Relaxed crystal structures

YNi4B4 (P42/nmc), relaxed in r2SCAN:
{"group": "P4_2/nmc", "origin": 2, "cell": {"a": 5.024, "c": 6.993}, "sites": [["Y", "2a", 0.75, 0.25, 0.75], ["Ni", "8g", 0.25, 0.0006, 0.6162], ["B", "8g", 0.25, 0.078, 0.9112]]}

CaNi4B4 (P42/nmc), relaxed in r2SCAN:
{"group": "P4_2/nmc", "origin": 2, "cell": {"a": 5.02, "c": 6.975}, "sites": [["Ca", "2a", 0.75, 0.25, 0.75], ["Ni", "8g", 0.25, -0.0014, 0.6162], ["B", "8g", 0.25, 0.0779, 0.9112]]}

Ni4AlB4 (Immm), relaxed in r2SCAN:
{"group": "Immm", "cell": {"a": 2.96, "b": 18.334, "c": 2.852}, "sites": [["Al", "2a", 0, 0, 0], ["Ni", "4g", 0, 0.4145, 0], ["Ni", "4h", 0, 0.2084, 0.5], ["B", "4g", 0, 0.1239, 0], ["B", "4h", 0, 0.3242, 0.5]]}

Ni4BeB4 (Immm), relaxed in r2SCAN:
{"group": "Immm", "cell": {"a": 2.946, "b": 17.453, "c": 2.799}, "sites": [["Be", "2a", 0, 0, 0], ["Ni", "4g", 0, 0.4211, 0], ["Ni", "4h", 0, 0.2067, 0.5], ["B", "4g", 0, 0.1144, 0], ["B", "4h", 0, 0.3285, 0.5]]}

YNi4B4 (P42/n), relaxed in r2SCAN:
{"group": "P4_2/n", "origin": 2, "cell": {"a": 7.054, "c": 3.752}, "sites": [["Y", "2b", 0.25, 0.25, 0.75], ["Ni", "8g", 0.6049, 0.1426, 0.1453], ["B", "8g", 0.5831, 0.0439, 0.6475]]}

Mn4BeB4 (Immm), relaxed in r2SCAN:
{"group": "Immm", "cell": {"a": 2.926, "b": 17.69, "c": 2.961}, "sites": [["Be", "2a", 0, 0, 0], ["Mn", "4g", 0, 0.4238, 0], ["Mn", "4h", 0, 0.2043, 0.5], ["B", "4g", 0, 0.1143, 0], ["B", "4h", 0, 0.3286, 0.5]]}

Ni4BeB4 (C2/m), relaxed in r2SCAN:
{"group": "C2/m", "cell": {"a": 7.24, "b": 3.072, "c": 6.796, "beta": 111}, "sites": [["Be", "2a", 0, 0, 0], ["Ni", "4i", 0.7523, 0, 0.1573], ["Ni", "4i", 0.1089, 0, 0.3775], ["B", "4i", 0.4563, 0, 0.1582], ["B", "4i", 0.3948, 0, 0.387]]}

Ni4BeB4 (P-4m2), relaxed in r2SCAN:
{"group": "P-4m2", "cell": {"a": 2.879, "c": 8.709}, "sites": [["Be", "1a", 0, 0, 0], ["Ni", "2f", 0.5, 0.5, 0.1576], ["Ni", "2g", 0, 0.5, 0.4127], ["B", "2e", 0, 0, 0.2284], ["B", "2g", 0, 0.5, 0.6551]]}

Ni4BeB4 (C2/c), relaxed in r2SCAN:
{"group": "C2/c", "cell": {"a": 12.746, "b": 3.919, "c": 5.701, "beta": 99.04}, "sites": [["Be", "4e", 0, 0.8278, 0.25], ["Ni", "8f", 0.9204, 0.6473, 0.8707], ["Ni", "8f", 0.8102, 0.8628, 0.1977], ["B", "8f", 0.9234, 0.1524, 0.02], ["B", "8f", 0.8067, 0.3739, 0.0502]]}
